Relaxed structures from a DFT study of gaseous CS2; name: carbon disulfide

They can include metastable forms and fragments. An ion may have rearranged or come apart. Learned potentials proposed many of the starting structures.

The neutral form of CS2 (1 C and 2 S atoms, singlet), relaxed in ωB97X-D3(BJ):
3
pbc="F F F"
C 0 0 0
S -0.8 0.834 1.027
S 0.8 -0.834 -1.027

The cation of CS2 (1 C and 2 S atoms, charge +1, doublet), relaxed in ωB97X-D3(BJ):
3
pbc="F F F"
C 0 0 0
S -0.805 0.832 1.023
S 0.805 -0.832 -1.023

The anion of CS2 (1 C and 2 S atoms, charge -1, doublet), relaxed in ωB97X-D3(BJ):
3
pbc="F F F"
C 0.159 -0.151 0.243
S -0.869 0.912 0.915
S 0.71 -0.761 -1.158
